Relaxed point defects in PdAu17In36 (P4/mmm)

Each is one defect in a periodic cell, named by the atoms that it adds and removes. Nearby atoms may have rearranged, and its site needn't be the most stable one. Unless it was free, the lattice is the bulk crystal's, which may come from another functional.

One interstitial H atom (Au17HIn36Pd), relaxed in r2SCAN with the lattice free:
55
Lattice="-0.0517 13.9298 0 -13.8781 -13.8781 0 13.8781 13.8781 6.5983" pbc="T T T"
Au -9.255 -4.646 0.005
Au -9.273 -0.005 0.005
Au -4.612 0.01 0.005
Pd -13.842 0.133 0.005
H -12.693 1.281 0.005
Au -9.327 4.647 0.005
Au -0.049 4.65 0.005
Au -4.691 4.668 0.005
Au -4.656 9.318 0.005
Au -0.034 9.311 0.005
In -6.956 0.01 1.647
In -2.236 0.023 1.605
In -4.68 2.326 1.64
In -0.035 6.966 1.647
In 2.282 9.242 1.64
In -0.022 11.686 1.605
In -9.266 -6.959 1.658
In -6.927 -4.625 1.654
In -9.256 -2.331 1.654
In -4.597 -2.288 1.659
In -9.32 2.325 1.655
In -0.062 2.354 1.683
In 2.28 4.602 1.655
In -7.004 4.657 1.658
In -2.375 4.667 1.654
In -4.669 6.996 1.654
In -2.333 9.326 1.659
In 2.31 13.861 1.683
Au -6.927 -2.303 3.304
Au -2.409 2.324 3.304
Au 2.286 6.925 3.304
Au -2.347 6.996 3.304
Au 2.28 11.514 3.304
Au -2.316 11.658 3.304
Au 2.225 16.2 3.304
Au 6.88 16.209 3.304
Au 6.887 20.861 3.304
In -0.062 2.354 4.926
In 2.31 13.861 4.926
In -2.236 0.023 5.004
In 2.28 4.602 4.954
In -2.375 4.667 4.955
In 4.612 6.919 4.951
In -0.035 6.966 4.962
In 2.282 9.242 4.969
In -2.333 9.326 4.95
In 6.951 9.253 4.955
In 4.622 11.547 4.955
In 9.281 11.59 4.95
In -0.022 11.686 5.004
In 6.922 13.888 4.962
In 4.558 16.203 4.954
In 9.198 16.204 4.969
In 6.874 18.535 4.951
In 9.209 20.874 4.955
